Hexagonal Ti2OTe2 from first principles

This crystal was derived from Ti2OSe2 (P-6m2; itself a randomly generated crystal) by replacing Se by Te.

Structure relaxed by PBEsol in the program GPAW. Also run on that structure: r2SCAN (VASP) and PBE (Quantum ESPRESSO). Relaxed separately: the machine-learned potential SevenNet-l3i5.

Computing times, on virtual CPUs of a shared server
Method | k-points | One run
PBEsol (GPAW) | 13×13×5 | 1.9 min on 6 CPUs
PBE (Quantum ESPRESSO) | 13×13×5 | not given
r2SCAN (VASP) | 13×13×5 | not given
SevenNet-l3i5 | n/a | under 1 s on 1 CPU
One run is the wall time to compute the 5-atom cell from scratch, at fixed geometry with those k-points, plus any analysis of its bands, orbitals and charges, which differs between methods.

The density of states is a broadened average over interpolated bands, and can be 20% or more from the value at the Fermi level itself. The spins were started parallel, and another order may lie lower.

The crystal is hexagonal (P-6m2). Its primitive cell in JSON:
{"lattice_angstrom": [[3.4824, 0.0, 0.0], [-1.7412, 3.0158, 0.0], [0.0, 0.0, 9.22]], "species": ["O", "Ti", "Ti", "Te", "Te"], "fractional": [[0.0, 0.0, 0.5], [0.3333, 0.6667, 0.0], [0.6667, 0.3333, 0.5], [0.6667, 0.3333, 0.197], [0.6667, 0.3333, 0.803]]}

Property | Method and value
Formation energy (eV/atom) | PBEsol gives −1.275, SevenNet-l3i5 gives −1.275
Spin moment per atom (μB) | PBEsol gives 0.15, r2SCAN gives 0.39, PBE gives 0.23
Volume per atom (Å³) | PBEsol gives 19.37, SevenNet-l3i5 gives 20.74
Bulk modulus (GPa) | SevenNet-l3i5 gives 87
Density of states at E_F (states/eV per atom) | PBEsol gives 0.94, r2SCAN gives 0.67, PBE gives 0.89

It has no band gap in PBEsol, and the states at the Fermi level are mainly Ti d.

At 0 K, SevenNet-l3i5 finds no imaginary vibration in a supercell of 80 atoms.